Relaxed surfaces of ScTi4C4O (I4/m)

Miller indices refer to the conventional cell with roughly a = 6.9 Å, c = 4.3 Å. A slab's termination, or an adsorbate's site, needn't be the most stable one. Unless it was free, the lattice is the bulk crystal's, which may come from another functional.

A (310) slab (20 C, 5 O, 5 Sc and 20 Ti atoms), relaxed in r2SCAN:
50
Lattice="4.3075 0 0 2.1537 11.0032 0 0 0 23.8491" pbc="T T F"
C 4.307 2.117 7.534
O 2.154 4.408 7.483
Sc 4.307 4.405 7.479
C 4.307 6.677 7.541
C 4.307 11.001 7.512
Ti 2.154 6.717 7.633
C 2.154 8.808 7.564
Ti 2.154 2.098 7.652
Ti 4.307 8.822 7.677
Ti 2.154 10.979 7.657
C 2.154 2.237 9.697
Ti 4.307 2.304 9.711
C 4.307 4.406 9.714
C 2.154 6.604 9.667
Ti 4.307 6.58 9.676
O 2.154 10.983 9.691
Ti 2.154 4.425 9.771
Ti 2.154 8.735 9.788
C 4.307 8.764 9.757
Sc 4.307 10.992 9.778
Ti 2.154 2.19 11.837
C 4.307 2.199 11.855
Ti 4.307 4.33 11.91
C 2.154 4.366 11.904
Sc 2.154 6.602 11.925
O 4.307 6.602 11.925
C 2.154 8.838 11.945
Ti 4.307 8.874 11.939
C 2.154 0.002 11.994
Ti 4.307 0.011 12.013
Sc 4.307 2.211 14.071
C 4.307 4.439 14.092
Ti 2.154 4.469 14.061
Ti 2.154 8.779 14.078
C 4.307 8.798 14.135
Ti 4.307 10.9 14.138
O 2.154 2.221 14.159
C 2.154 6.6 14.182
Ti 4.307 6.624 14.173
C 2.154 10.967 14.152
Ti 4.307 0.102 16.197
Ti 2.154 2.225 16.193
Ti 4.307 4.382 16.172
Ti 2.154 6.487 16.216
C 2.154 0.084 16.315
C 4.307 2.202 16.337
C 2.154 4.396 16.285
C 4.307 6.527 16.308
O 2.154 8.796 16.366
Sc 4.307 8.798 16.37
